Relaxed structures: amorphous SiO2/HfO2 with an oxide layer of 50% Eu and 50% Ga

Each slab has the added oxide between SiO2 below and HfO2 above. Learned potentials melted, quenched and relaxed it. DFT then relaxed only its middle, for up to 12 steps.

A slab (Eu4Ga4Hf24O108Si24), relaxed in r2SCAN:
164
Lattice="10.5 0 0 0 10.5 0 0 0 29" pbc="T T F"
O 2.996 5.014 5.118
O 5.366 3.873 5.519
O 5.246 6.572 5.459
Si 4.455 5.193 5.821
O 0.257 4.085 6.082
O 7.318 8.254 6.053
Si 1.819 4.564 6.186
O 7.016 1.911 6.258
O 10.146 8.079 6.407
Si 5.887 7.631 6.544
O 3.101 0.407 6.639
O 2.465 3.141 6.707
Si 5.922 2.995 6.779
O 1.563 6.036 6.849
O 4.772 8.794 6.796
Si 8.675 8.676 6.891
O 8.685 10.321 6.94
O 2.119 8.527 7.225
Si 8.118 1.306 7.292
Si 0.922 7.451 7.288
Si 3.167 1.871 7.387
O 9.255 2.443 7.403
Si 3.418 9.474 7.372
O 4.739 2.2 7.535
Si 10.026 3.853 7.536
O 4.248 5.209 7.479
O 6.521 4.073 7.87
O 9.201 5.213 7.936
O 6.17 6.789 7.917
O 8.483 7.932 8.317
Si 5.619 5.339 8.389
O 7.323 1.287 8.706
O 0.644 3.569 8.69
O 2.486 1.594 8.843
Si 9.276 6.598 8.835
O 0.328 7.123 8.782
O 3.622 9.763 8.975
O 9.528 0.603 9.78
Si 2.839 0.348 9.876
O 5.469 5.256 9.968
Si 8.054 1.21 10.102
O 8.498 6.299 10.198
Si 1.026 3.64 10.344
O 1.424 10.326 10.511
O 8.192 2.717 10.692
O 2.566 3.868 10.866
Si 0.149 0.706 10.953
O 3.835 0.634 11.088
O 0.579 2.255 11.062
O 7.343 0.303 11.226
O 0.246 4.864 11.161
Si 5.74 5.444 11.537
Si 8.084 7.069 11.556
O 8.482 8.6 11.632
O 6.484 6.869 11.811
Si 7.861 3.147 12.201
O 6.769 4.364 12.18
O 9.804 0.254 12.3
O 4.344 5.25 12.288
Si 8.313 10.049 12.3
Si 3.321 3.946 12.351
O 4.277 2.627 12.566
Si 10.044 5.117 12.609
O 9.002 6.351 12.646
Si 3.853 1.052 12.654
O 9.177 3.783 12.936
O 7.293 2.093 13.233
O 5.059 0.247 13.398
O 2.444 0.748 13.356
O 2.49 4.058 13.686
O 0.791 8.539 13.822
O 7.609 9.909 13.777
O 0.347 5.449 13.991
Si 6.246 0.094 14.46
Ga 1.508 10.118 14.454
Ga 1.198 7.065 14.724
Eu 6.814 3.566 14.847
O 2.937 6.628 15.248
O 8.004 5.611 15.344
O 5.803 9.335 15.48
O 0.243 0.346 15.601
O 6.465 1.216 15.594
O 8.779 2.992 15.699
Eu 2.921 4.35 15.829
Hf 9.77 4.807 15.764
O 2.645 9.434 15.779
Hf 4.087 8.132 15.91
O 5.003 3.509 16.006
Eu 7.675 7.787 15.978
Ga 9.314 1.337 16.152
O 0.258 6.583 16.281
O 5.675 6.781 16.3
O 0.843 3.658 16.372
O 8.365 10.412 16.918
Hf 6.388 0.121 17.545
Eu 0.31 9.79 17.679
O 9.204 7.992 17.798
O 2.842 2.99 17.915
Hf 5.301 3.195 17.937
O 9.491 4.888 17.859
O 4.177 5.091 17.933
O 4.049 8.146 17.863
O 6.656 8.507 17.928
O 4.719 1.192 17.978
O 10.069 1.595 17.995
O 7.112 2.07 18.206
Ga 0.141 6.668 18.24
Hf 5.516 6.606 18.341
Hf 0.601 3.361 18.358
O 6.641 4.722 18.38
O 1.356 5.283 18.725
O 1.325 8.014 18.707
O 2.016 10.453 18.927
Hf 8.558 1.327 19.437
Hf 3.199 1.438 19.429
Hf 3.026 4.675 19.539
Hf 8.277 5.065 19.501
Hf 8.104 8.501 19.454
Hf 3.01 8.654 19.5
O 7.138 10.348 19.471
O 7.043 6.759 19.728
O 9.618 10.074 19.846
O 4.51 3.178 19.942
O 9.372 3.243 19.908
O 9.586 6.621 19.941
O 1.749 2.983 19.996
O 4.09 6.665 19.951
O 4.253 10.172 20.046
O 3.145 1.422 21.599
O 8.396 1.422 21.588
O 3.146 4.901 21.597
O 8.397 4.899 21.589
O 3.159 8.411 21.594
O 8.41 8.411 21.584
O 0.426 1.413 21.794
O 5.674 1.412 21.793
O 0.426 4.906 21.795
O 5.675 4.906 21.793
O 0.437 8.409 21.785
O 5.685 8.41 21.781
Hf 4.558 3.16 22.085
Hf 9.81 3.159 22.078
Hf 4.57 6.659 22.076
Hf 9.822 6.657 22.071
Hf 4.569 10.16 22.077
Hf 9.822 10.159 22.069
Hf 1.9 1.41 23.185
Hf 7.153 1.411 23.177
Hf 1.901 4.906 23.184
Hf 7.153 4.906 23.177
Hf 1.908 8.408 23.178
Hf 7.159 8.409 23.169
O 3.204 6.658 23.548
O 8.454 6.658 23.54
O 3.204 10.162 23.549
O 8.455 10.162 23.538
O 0.752 3.159 23.608
O 3.196 3.161 23.566
O 6.005 3.16 23.606
O 8.447 3.16 23.557
O 0.763 6.662 23.602
O 6.014 6.664 23.598
O 0.762 10.156 23.601
O 6.016 10.157 23.599

A slab (Eu4Ga4Hf24O108Si24), relaxed in r2SCAN:
164
Lattice="10.5 0 0 0 10.5 0 0 0 29" pbc="T T F"
O 10.183 8.895 5.266
O 0.717 1.18 5.49
O 9.416 6.224 5.538
O 10.373 3.712 5.615
O 7.665 4.291 5.887
O 4.187 0.811 5.984
O 5.076 3.48 6.029
Si 9.2 7.764 6.032
Si 0.645 10.102 5.962
O 7.568 8.087 6.086
O 2.205 9.547 6.117
O 2.51 2.918 6.166
Si 9.216 4.729 6.191
Si 0.905 2.618 6.292
O 4.89 8.663 6.44
Si 3.995 2.358 6.558
Si 6.223 4.49 6.635
O 5.842 6.102 6.597
Si 3.746 9.859 6.658
Si 6.169 7.696 6.895
O 10.27 10.38 7.295
O 9.73 7.758 7.567
O 9.373 4.705 7.822
O 0.59 2.769 7.912
O 4.166 2.169 8.179
O 6.368 3.982 8.163
Si 9.988 9.17 8.309
O 3.679 10.112 8.278
O 6.127 0.39 8.46
O 6.428 7.874 8.519
Si 10.389 3.931 8.834
Si 4.596 0.791 8.941
O 0.977 9.071 8.929
O 8.571 9.499 8.986
O 8.368 1.481 9.306
Si 7.488 0.139 9.361
O 0.807 5.152 9.464
Si 6.199 4.394 9.726
O 7.098 5.728 9.844
Si 6.671 7.264 10.025
O 9.718 3.388 10.193
O 4.778 4.638 10.401
O 4.328 0.883 10.508
Si 8.404 2.51 10.543
O 6.991 3.252 10.563
Si 1.1 8.905 10.564
Si 1.009 5.78 10.93
O 1.548 7.332 10.893
O 5.368 7.55 10.909
O 8.007 7.734 10.862
O 7.38 10.216 10.949
O 10.128 9.246 11.197
O 2.152 9.971 11.154
Si 8.508 9.117 11.479
Si 3.192 0.63 11.625
O 2.174 4.822 11.628
O 2.439 2.049 11.924
O 8.554 1.876 12.03
O 10.316 5.732 12.033
Eu 4.316 6.048 11.979
Si 2.055 3.463 12.599
O 3.947 0.123 12.945
O 8.381 4.22 12.971
O 0.485 3.374 13.076
O 8.468 9.135 13.119
Si 9.913 4.648 13.181
Si 7.816 2.698 13.257
O 6.244 2.545 13.429
O 3.004 3.92 13.805
O 5.484 5.949 13.781
O 3.377 8.161 13.829
O 5.958 9.215 13.903
Si 4.314 9.457 14.006
Si 7.463 8.903 14.351
O 8.415 2.175 14.697
O 10.106 5.056 14.731
O 7.627 7.431 15.026
O 10.477 7.635 15.223
Eu 6.001 1.467 15.311
O 4.309 10.304 15.421
Ga 3.233 3.636 15.6
Hf 5.889 6.32 15.56
Eu 2.395 7.099 15.595
Ga 9.912 9.297 15.622
O 8.036 9.874 15.576
Ga 9.149 6.315 15.693
O 0.506 0.221 15.829
Eu 10.21 2.389 15.853
O 4.11 5.263 16.102
O 4.433 2.51 16.22
O 7.596 5.178 16.157
O 4.55 7.791 16.225
O 1.532 3.805 16.401
O 2.153 8.799 16.932
Hf 4.041 9.481 17.263
O 6.824 1.312 17.498
O 9.711 6.175 17.616
O 9.596 8.94 17.572
O 9.598 3.667 17.732
O 9.662 0.985 17.784
O 2.683 0.597 17.87
O 2.453 6.248 17.913
O 6.147 6.383 17.87
O 6.024 9.324 17.942
Hf 0.895 10.116 17.939
Hf 7.899 10.119 18.013
Hf 4.334 5.145 18.14
Hf 0.95 4.727 18.173
Hf 7.784 4.834 18.184
O 5.9 3.874 18.36
O 3.067 3.745 18.624
O 3.989 8.498 19.122
Hf 9.647 7.471 19.239
Hf 2.614 1.965 19.345
Hf 6.278 2.109 19.253
Hf 9.622 2.248 19.343
Hf 5.96 7.735 19.326
O 0.925 8.566 19.314
O 7.897 8.576 19.407
O 0.865 3.246 19.498
Ga 2.44 7.441 19.465
O 7.935 3.315 19.584
O 0.873 0.774 19.744
O 8.046 6.065 19.744
O 7.894 0.762 19.762
O 4.479 1.235 19.755
O 0.754 6.037 19.798
O 4.476 6.139 19.847
O 2.648 2.026 21.417
O 6.147 2.023 21.418
O 9.654 2.028 21.419
O 2.646 7.275 21.416
O 6.151 7.272 21.413
O 9.658 7.278 21.416
O 2.645 4.748 21.614
O 6.147 4.745 21.61
O 9.648 4.748 21.61
O 2.649 9.998 21.617
O 6.148 9.996 21.611
O 9.65 9.998 21.616
Hf 0.899 0.613 21.903
Hf 4.397 0.612 21.902
Hf 7.897 0.61 21.903
Hf 0.897 5.865 21.9
Hf 4.395 5.86 21.896
Hf 7.896 5.86 21.898
Hf 2.644 3.275 23.003
Hf 6.145 3.274 23.002
Hf 9.648 3.277 23.003
Hf 2.648 8.524 23.002
Hf 6.148 8.522 23
Hf 9.651 8.526 23.004
O 0.898 1.984 23.375
O 4.396 1.979 23.375
O 7.894 1.979 23.374
O 0.894 4.426 23.429
O 4.396 4.42 23.424
O 7.896 4.421 23.425
O 0.898 7.232 23.376
O 4.399 7.227 23.369
O 7.899 7.229 23.369
O 0.9 9.674 23.433
O 4.4 9.669 23.427
O 7.896 9.67 23.428

A slab (Eu4Ga4Hf24O108Si24), relaxed in r2SCAN:
164
Lattice="10.5 0 0 0 10.5 0 0 0 29" pbc="T T F"
O 1.71 0.561 5.21
O 2.025 3.406 5.338
O 8.828 3.955 5.649
O 2.77 6.049 5.6
O 9.518 6.581 5.59
O 4.935 7.755 5.713
O 2.35 8.626 5.718
O 10.242 9.147 5.684
Si 1.447 2 5.931
O 10.325 1.927 6.054
Si 1.227 9.735 6.053
O 7.623 1.511 6.159
Si 3.375 7.465 6.168
Si 2.111 4.739 6.314
O 7.717 8.217 6.265
Si 8.882 2.516 6.426
Si 9.522 5.212 6.433
Si 9.323 7.994 6.372
Si 6.15 8.318 6.685
O 0.576 4.932 6.812
O 5.924 9.937 6.777
Si 6.875 0.625 7.325
O 2.175 1.933 7.389
O 3.033 4.495 7.609
O 1.116 10.161 7.643
O 8.635 5.38 7.8
O 3.365 7.484 7.794
O 9.944 7.774 7.878
O 8.842 2.826 8.024
O 5.944 7.46 8.065
O 8.086 10.448 8.17
O 5.98 1.523 8.317
Si 1.67 0.915 8.541
Si 8.258 4.146 8.775
Si 4.543 7.228 8.883
O 6.67 3.954 8.999
Si 3.336 4.458 9.171
O 2.872 0.097 9.333
Si 5.729 2.698 9.396
O 4.196 3.122 9.413
Si 10.438 8.205 9.389
O 4.267 5.761 9.544
O 1.542 8.282 9.576
O 0.993 1.769 9.67
O 9.838 9.659 9.821
Si 8.401 10.376 9.812
O 1.966 4.242 10.013
O 4.197 8.35 10.009
Si 2.775 9.191 10.132
O 8.938 4.464 10.174
O 8.405 1.375 10.454
O 9.907 7.159 10.511
Si 1.482 2.858 10.783
O 6.048 2.315 10.937
O 7.413 9.56 10.875
O 0.057 2.91 11.5
Si 9.421 3.989 11.634
Si 7.459 1.981 11.656
O 2.546 9.431 11.716
O 2.536 2.588 11.963
Si 9.941 6.796 12.09
O 8.121 3.299 12.323
O 10.162 5.211 12.35
Si 6.898 9.817 12.436
O 5.353 9.462 12.597
O 8.415 6.92 12.665
O 7.196 0.873 12.774
O 0.59 7.534 12.937
Ga 3.731 8.868 12.88
Ga 1.965 3.351 13.551
O 2.591 5.151 13.597
O 7.661 9.082 13.669
Si 7.779 7.501 14.025
O 0.298 2.929 14.105
Ga 1.773 6.716 14.072
Eu 4.835 4.551 14.155
O 3.389 7.802 14.296
O 6.344 6.85 14.405
O 6.205 2.985 14.613
O 3.396 2.882 14.725
O 8.797 7.358 15.298
O 0.967 6.847 15.732
O 8.542 1.101 15.772
Hf 10.286 2.253 15.803
O 1.434 1.025 15.914
Hf 7.145 2.451 16.134
Eu 4.963 7.438 16.083
O 4.791 5.293 16.172
Ga 2.706 2.373 16.314
Si 10.075 7.424 16.286
O 8.724 3.679 16.408
O 1.173 3.578 16.594
O 10.188 8.903 16.982
O 6.35 8.844 17.531
O 9.74 6.479 17.619
O 3.461 8.83 17.635
O 3.463 1.037 17.72
O 6.44 1.058 17.684
Eu 8.401 10.229 17.732
O 3.35 3.547 17.801
O 6.556 3.615 17.785
Eu 1.473 10.22 17.758
O 10.155 1.293 17.893
O 6.634 6.183 17.913
O 3.186 6.144 18.005
Hf 8.339 4.809 18.126
Hf 1.597 4.731 18.17
Hf 4.928 4.853 18.222
Hf 4.925 10.082 18.269
O 10.194 4.227 18.587
O 1.307 8.525 19.321
O 8.46 8.565 19.324
Hf 3.11 7.541 19.416
Hf 6.69 7.514 19.415
Hf 3.244 2.184 19.469
Hf 6.65 2.206 19.468
Hf 10.19 2.415 19.512
Hf 10.119 7.423 19.465
O 1.623 3.361 19.649
O 8.271 3.366 19.595
O 4.943 3.361 19.718
O 4.932 8.635 19.709
O 1.53 0.857 19.831
O 8.294 0.852 19.832
O 1.349 6.091 19.844
O 4.937 0.797 19.907
O 4.944 6.102 19.877
O 8.4 6.083 19.884
O 3.159 1.969 21.53
O 6.659 1.976 21.535
O 10.153 1.973 21.524
O 3.167 7.218 21.525
O 6.674 7.224 21.529
O 10.158 7.219 21.52
O 3.164 4.69 21.726
O 6.663 4.697 21.732
O 10.163 4.691 21.722
O 3.166 9.942 21.717
O 6.664 9.946 21.724
O 10.16 9.945 21.714
Hf 1.412 0.558 22.003
Hf 4.914 0.561 22.016
Hf 8.412 0.565 22.009
Hf 1.413 5.804 22.007
Hf 4.914 5.809 22.014
Hf 8.416 5.812 22.011
Hf 3.16 3.219 23.117
Hf 6.661 3.226 23.122
Hf 10.159 3.22 23.113
Hf 3.165 8.472 23.108
Hf 6.669 8.474 23.114
Hf 10.164 8.473 23.104
O 1.404 1.924 23.479
O 4.907 1.927 23.491
O 8.412 1.931 23.487
O 1.411 4.367 23.541
O 4.908 4.37 23.546
O 8.413 4.375 23.543
O 1.413 7.176 23.473
O 4.919 7.177 23.484
O 8.424 7.18 23.486
O 1.415 9.618 23.528
O 4.914 9.618 23.538
O 8.417 9.624 23.536

A slab (Eu4Ga4Hf24O108Si24), relaxed in r2SCAN:
164
Lattice="10.5 0 0 0 10.5 0 0 0 29" pbc="T T F"
O 8.546 9.016 5.271
O 9.991 1.163 5.468
O 8.214 6.169 5.501
O 1.482 3.083 5.896
O 9.409 3.753 5.914
Si 7.879 7.685 6.035
Si 9.007 10.452 6.023
O 6.736 4.058 6.097
O 7.59 0.715 6.239
O 2.165 5.665 6.18
O 6.249 7.796 6.19
Si 10.462 2.546 6.257
Si 8.198 4.75 6.344
O 4.088 3.887 6.517
O 3.49 7.952 6.483
Si 2.477 4.132 6.665
O 5.176 10.099 6.706
Si 4.969 8.501 6.928
Si 5.566 3.624 7.145
Si 2.273 7.023 7.078
O 0.841 7.789 7.127
Si 6.334 0.602 7.258
O 9.816 9.944 7.348
O 5.664 2.043 7.458
O 8.616 7.689 7.472
O 10.492 2.224 7.84
Si 10.016 8.405 7.849
O 8.33 4.993 7.96
O 2.137 4.033 8.249
O 5.89 4.426 8.544
O 4.992 8.235 8.517
O 6.987 0.029 8.623
O 2.608 6.528 8.603
Si 1.095 2.804 8.883
O 2.142 1.585 8.963
Si 7.31 4.896 9.225
O 10.171 8.337 9.457
Si 1.957 5.259 9.685
O 3.335 9.84 9.734
O 7.085 6.307 9.904
Si 4.605 8.846 9.947
O 8.507 1.346 10.007
O 0.763 3.86 10.026
Si 2.727 0.753 10.195
Si 7.181 0.258 10.265
O 7.876 3.93 10.389
O 0.973 6.253 10.483
O 5.908 9.633 10.574
O 3.135 4.707 10.694
Si 0.164 7.576 10.832
O 3.87 1.602 10.905
O 6.422 1.709 11.017
Si 8.007 2.494 11.005
O 4.31 7.721 11.047
O 1.447 0.624 11.186
Eu 7.421 7.769 11.39
O 1.214 8.562 11.601
O 7.974 10.074 11.636
O 9.444 7.323 11.806
Si 5.029 1.857 11.987
Si 3.487 4.311 12.226
O 4.913 3.466 12.299
Si 1.207 9.994 12.287
O 8.523 2.38 12.513
Ga 4.428 7.211 12.748
O 2.407 3.354 13.034
Ga 8.652 0.615 13.05
O 3.61 5.65 13.124
O 5.076 0.858 13.201
O 6.301 7.205 13.197
O 10.369 10.312 13.237
O 2.263 10.038 13.51
O 4.112 7.962 14.441
Si 2.378 3.159 14.651
O 8.218 0.748 14.801
O 9.189 4.852 14.925
Ga 0.895 9.96 14.867
Ga 6.007 7.696 14.952
Eu 4.131 10.309 14.951
O 2.985 1.782 15.281
O 0.87 3.337 15.253
Eu 7.152 4.292 15.323
O 3.401 4.167 15.393
O 6.101 9.298 15.746
O 5.948 2.571 15.81
Si 10.48 4.619 15.79
O 5.908 6.097 15.822
Eu 3.303 6.375 15.92
O 0.987 5.897 16.035
O 2.093 9.331 16.051
O 10.057 9.945 16.156
Si 8.838 0.588 16.267
Hf 4.343 2.693 16.725
O 9.566 1.854 16.953
O 4.589 0.495 17.273
O 7.712 0.212 17.43
O 10.076 4.344 17.408
O 4.502 4.672 17.539
O 7.356 4.572 17.563
O 4.744 7.706 17.587
O 1.939 0.885 17.787
O 2.211 7.452 17.785
O 7.275 7.71 17.812
Hf 1.013 9.398 17.836
Hf 6.03 9.46 17.79
O 1.957 4.14 17.955
Hf 5.992 6.037 18.036
Hf 0.713 2.479 18.139
Hf 0.754 6.01 18.204
O 10.206 7.856 18.163
O 4.359 2.513 18.836
O 10.193 10.494 18.895
Hf 3.421 0.732 19.178
Hf 8.486 4.186 19.204
Hf 8.527 0.881 19.305
Hf 3.423 4.288 19.322
Hf 8.566 7.627 19.305
Hf 3.535 7.768 19.308
O 4.671 9.535 19.387
O 9.801 2.636 19.493
O 9.71 5.837 19.482
O 4.604 6.034 19.593
O 2.123 9.415 19.61
O 7.31 2.527 19.734
O 7.257 5.986 19.743
O 7.48 9.518 19.696
O 2.045 2.431 19.811
O 2.04 5.97 19.79
O 3.225 0.736 21.386
O 8.477 0.738 21.395
O 3.224 4.24 21.388
O 8.474 4.241 21.395
O 3.226 7.738 21.386
O 8.476 7.737 21.393
O 0.697 0.743 21.586
O 5.949 0.745 21.585
O 0.696 4.243 21.583
O 5.948 4.244 21.586
O 0.698 7.742 21.585
O 5.95 7.744 21.587
Hf 1.811 2.494 21.87
Hf 7.063 2.494 21.878
Hf 1.812 5.993 21.871
Hf 7.064 5.993 21.88
Hf 1.813 9.492 21.871
Hf 7.065 9.494 21.878
Hf 4.476 0.742 22.971
Hf 9.729 0.742 22.978
Hf 4.476 4.242 22.972
Hf 9.729 4.242 22.977
Hf 4.476 7.743 22.973
Hf 9.729 7.742 22.977
O 3.182 2.491 23.341
O 3.183 5.994 23.343
O 3.183 9.49 23.344
O 0.375 2.494 23.399
O 5.623 2.493 23.399
O 8.433 2.494 23.351
O 0.376 5.992 23.397
O 5.623 5.992 23.4
O 8.434 5.994 23.353
O 0.375 9.494 23.398
O 5.623 9.495 23.399
O 8.435 9.49 23.352

A slab (Eu4Ga4Hf24O108Si24), relaxed in r2SCAN:
164
Lattice="10.5 0 0 0 10.5 0 0 0 29" pbc="T T F"
O 1.194 2.421 5.144
O 9.444 0.815 5.503
O 1.853 4.984 5.526
O 3.773 2.955 5.569
O 1.628 7.661 5.621
O 3.962 6.274 5.848
O 5.391 8.342 5.778
O 7.312 9.922 5.802
O 5.031 0.62 5.918
Si 2.246 3.444 5.861
O 1.341 10.381 5.922
Si 0.433 1.247 5.965
O 9.752 8.802 6.092
Si 2.404 6.354 6.216
O 6.418 5.698 6.349
Si 0.856 8.887 6.36
Si 5.823 9.786 6.391
Si 8.786 10.09 6.355
Si 4.861 2.137 6.476
O 6.269 3.005 6.488
Si 5.295 6.881 6.491
Si 6.443 4.4 7.341
O 0.125 1.775 7.469
O 2.088 3.343 7.46
O 2.34 6.485 7.845
O 4.353 1.982 8.027
O 1.108 8.76 7.957
O 5.719 9.681 8.02
O 8.699 10.322 7.97
O 5.27 7.155 8.093
O 5.158 4.375 8.336
Si 0.986 2.712 8.449
O 7.704 4.504 8.372
Si 1.553 7.498 8.859
Si 5.941 8.342 8.949
O 0.121 3.906 9.096
O 7.571 8.23 9.123
Si 4.409 3.172 9.182
O 0.29 6.639 9.33
Si 8.392 9.62 9.385
O 1.482 1.632 9.542
O 3.092 3.712 9.935
Si 7.804 4.642 9.983
Si 0.129 5.211 10.056
O 2.386 8.065 10.107
O 9.735 9.433 10.282
O 5.292 2.534 10.429
O 5.27 8.385 10.398
O 7.422 10.469 10.412
O 6.534 5.529 10.478
O 9.116 5.329 10.599
O 7.764 3.173 10.692
Si 1.735 1.319 11.077
O 2.704 0.021 11.187
O 1.241 5.04 11.193
Si 6.445 2.76 11.537
O 4.017 5.325 11.477
Si 2.396 8.939 11.461
Si 2.68 4.307 11.584
O 0.307 0.901 11.809
Si 5.568 5.409 11.771
Si 10.163 9.898 11.782
O 2.189 2.61 11.939
Si 5.19 8.236 12.002
Si 7.256 10.457 12.026
O 0.902 8.896 12.162
O 6.792 1.452 12.443
O 3.611 8.348 12.357
O 6.052 4.024 12.521
O 5.749 6.821 12.588
O 6.161 9.405 12.605
O 8.746 10.017 12.667
O 2.607 4.637 13.315
Eu 1.013 3.081 14.032
O 3.625 9.68 14.616
O 9.65 1.807 14.848
O 10.062 4.692 14.841
O 0.183 9.089 14.793
O 4.696 2.82 15.02
Eu 3.585 5.792 15.097
O 1.9 1.166 15.209
O 6.611 0.31 15.417
Eu 8.891 10.231 15.39
O 5.316 7.376 15.545
Eu 10.152 6.791 15.629
Hf 1.915 9.616 15.584
Ga 6.196 2.107 15.693
O 2.039 7.359 15.699
Ga 9.331 3.301 15.841
O 2.266 3.957 15.781
Hf 5.11 9.246 15.774
Ga 3.21 2.264 15.876
O 8.262 7.999 16.017
O 7.501 3.392 16.115
O 3.525 9.131 17.188
O 0.037 3.147 17.343
O 0.855 9.091 17.434
O 8.559 5.684 17.46
O 3.294 5.77 17.496
O 5.742 1.938 17.565
O 0.714 5.968 17.585
Hf 7.24 7.371 17.627
O 2.971 2.337 17.69
O 6.044 5.668 17.666
O 6.135 9.315 17.65
O 8.767 10.204 17.75
Hf 1.987 4.142 17.868
Hf 2.158 7.515 17.87
Ga 7.127 0.563 18.141
Hf 7.322 4.048 18.107
O 8.146 2.122 18.456
O 8.785 7.7 18.97
Hf 10.117 9.348 19.01
Hf 9.854 5.923 19.127
Hf 4.424 2.181 19.17
Hf 9.947 2.485 19.167
Hf 4.662 5.773 19.154
Hf 4.641 9.318 19.161
O 3.458 4.081 19.349
O 3.526 7.567 19.333
O 3.56 0.431 19.405
O 0.332 0.663 19.547
O 8.756 4.251 19.506
O 6.049 7.496 19.537
O 5.961 3.992 19.601
O 0.787 4.115 19.587
O 0.799 7.598 19.568
O 6.082 0.48 19.665
O 10.088 5.833 21.25
O 4.838 9.33 21.25
O 10.088 9.333 21.249
O 4.839 2.33 21.253
O 10.089 2.331 21.251
O 4.838 5.833 21.251
O 2.117 2.324 21.447
O 7.367 2.325 21.448
O 2.117 5.823 21.447
O 7.367 5.823 21.449
O 2.116 9.324 21.447
O 7.366 9.324 21.446
Hf 1.003 0.574 21.736
Hf 6.253 0.574 21.735
Hf 1.004 4.074 21.735
Hf 6.254 4.075 21.736
Hf 1.004 7.574 21.733
Hf 6.254 7.574 21.735
Hf 3.589 2.323 22.837
Hf 8.84 2.325 22.837
Hf 3.589 5.823 22.836
Hf 8.84 5.824 22.835
Hf 3.59 9.322 22.835
Hf 8.84 9.324 22.835
O 4.885 0.576 23.207
O 10.135 0.579 23.209
O 4.884 4.078 23.208
O 10.135 4.079 23.205
O 4.885 7.579 23.208
O 10.135 7.579 23.206
O 2.444 0.573 23.261
O 7.695 0.574 23.259
O 2.444 4.073 23.261
O 7.694 4.074 23.264
O 2.444 7.573 23.259
O 7.695 7.574 23.261

A slab (Eu4Ga4Hf24O108Si24), relaxed in r2SCAN:
164
Lattice="10.5 0 0 0 10.5 0 0 0 29" pbc="T T F"
O 4.05 3.231 5.331
O 6.595 4.036 5.404
O 1.349 4.02 5.584
O 7.47 6.649 5.594
O 6.12 1.372 5.741
O 5.039 7.69 5.749
O 3.249 5.728 5.814
Si 5.555 2.891 5.916
O 9.084 4.483 6.002
O 6.96 9.418 5.951
Si 2.902 4.169 6.064
Si 7.578 5.099 6.168
Si 6.583 7.89 6.231
O 8.576 0.774 6.422
Si 0.034 3.964 6.568
Si 3.808 7.034 6.578
Si 7.029 0.372 6.677
O 2.605 8.134 6.688
O 0.534 10.145 6.92
O 0.008 2.388 6.956
Si 9.966 0.881 7.232
O 5.448 2.96 7.522
Si 1.488 8.949 7.574
O 2.979 3.756 7.655
O 6.995 5.216 7.703
O 0.316 5.029 7.76
O 6.71 7.757 7.855
O 4.504 6.445 7.952
O 0.514 7.755 8.13
O 6.599 0.377 8.301
Si 6.077 6.374 8.422
Si 4.164 3.02 8.479
O 2.411 9.719 8.659
O 9.461 0.794 8.762
Si 0.559 6.25 8.771
O 3.743 1.508 8.888
Si 2.56 0.616 9.482
O 2.034 6.101 9.46
O 1.324 1.63 9.649
O 4.437 3.955 9.729
Si 6.466 0.255 9.929
O 6.07 6.071 10.002
O 9.973 6.106 9.989
Si 9.392 0.679 10.37
O 5.496 9.558 10.433
O 6.041 1.717 10.549
O 7.939 0.037 10.625
Si 5.072 5.012 10.736
O 2.91 0.152 10.997
Si 2.45 6.383 11.005
O 9.616 2.212 11.162
O 0.053 10.447 11.233
O 2.545 7.988 11.255
O 3.888 5.828 11.445
Ga 4.019 9.245 11.421
Ga 1.125 1.762 11.475
Si 10.172 5.909 11.591
O 5.871 4.133 11.799
O 1.268 5.69 11.905
Si 5.987 2.527 11.957
O 2.284 3.106 12.106
O 9.297 4.637 12.154
O 9.969 7.389 12.281
Si 8.984 3.034 12.499
O 7.467 2.472 12.656
Eu 1.282 9.333 12.742
O 4.69 1.928 12.76
Si 3.099 2.132 13.14
O 1.882 0.98 13.188
O 3.572 9.291 13.219
O 7.783 7.622 13.648
O 9.824 2.618 13.798
Si 9.34 7.736 13.788
O 9.953 9.236 14.15
O 3.118 2.764 14.638
O 5.369 4.857 14.739
O 10.114 6.625 14.722
Si 3.821 9.169 14.845
Eu 0.943 3.788 14.939
Eu 6.397 6.781 15.06
O 4.84 10.471 15.135
O 4.553 7.827 15.186
O 2.378 9.229 15.604
Eu 9.637 0.492 15.656
Hf 4.225 3.922 15.837
O 7.189 1.302 15.87
O 2.663 5.125 15.906
O 7.104 9.13 15.984
Si 6.213 10.497 15.967
O 0.789 1.968 16.122
O 7.901 5.496 16.204
Ga 9.637 6.184 16.425
O 0.171 4.644 16.905
O 0.335 10.136 17.347
O 5.645 3.637 17.436
O 0.737 7.146 17.485
O 5.804 0.077 17.589
Ga 1.85 1.77 17.653
O 2.936 3.382 17.724
O 6.129 7.008 17.672
O 8.754 7.352 17.711
Hf 1.966 8.903 17.674
O 8.418 0.137 17.803
O 2.956 0.267 17.794
O 8.314 3.448 17.845
Hf 1.985 5.504 17.812
O 3.231 7.153 17.768
Hf 7.186 1.808 18.041
Hf 7.106 5.163 18.027
Hf 7.238 8.752 18.056
O 0.452 1.947 18.921
Hf 4.413 0.127 19.237
Hf 9.915 0.069 19.181
Hf 4.4 3.523 19.241
Hf 9.808 3.653 19.202
Hf 4.627 7.096 19.201
Hf 10.031 7.196 19.284
O 5.718 1.872 19.369
O 0.497 5.314 19.353
O 5.632 5.256 19.44
O 0.617 8.874 19.444
O 5.745 8.851 19.405
O 3.161 5.296 19.581
O 8.446 5.352 19.595
O 3.241 8.903 19.589
O 8.508 1.801 19.701
O 8.538 8.862 19.683
O 3.252 1.833 19.771
O 4.374 0.096 21.32
O 9.623 0.096 21.313
O 4.372 3.592 21.32
O 9.621 3.593 21.315
O 4.369 7.09 21.314
O 9.619 7.091 21.308
O 1.844 0.095 21.514
O 7.091 0.091 21.51
O 1.841 3.593 21.514
O 7.091 3.59 21.513
O 1.838 7.093 21.503
O 7.089 7.092 21.503
Hf 2.958 1.845 21.804
Hf 8.207 1.842 21.797
Hf 2.955 5.344 21.798
Hf 8.205 5.342 21.792
Hf 2.955 8.842 21.796
Hf 8.205 8.841 21.79
Hf 0.369 0.091 22.901
Hf 5.62 0.089 22.905
Hf 0.366 3.593 22.903
Hf 5.619 3.591 22.905
Hf 0.366 7.092 22.895
Hf 5.618 7.09 22.898
O 1.512 1.843 23.328
O 4.321 1.845 23.284
O 6.764 1.839 23.324
O 9.57 1.845 23.275
O 1.511 5.345 23.322
O 4.32 5.345 23.275
O 6.763 5.343 23.32
O 9.568 5.347 23.271
O 1.513 8.839 23.32
O 4.321 8.84 23.27
O 6.765 8.838 23.32
O 9.57 8.843 23.265
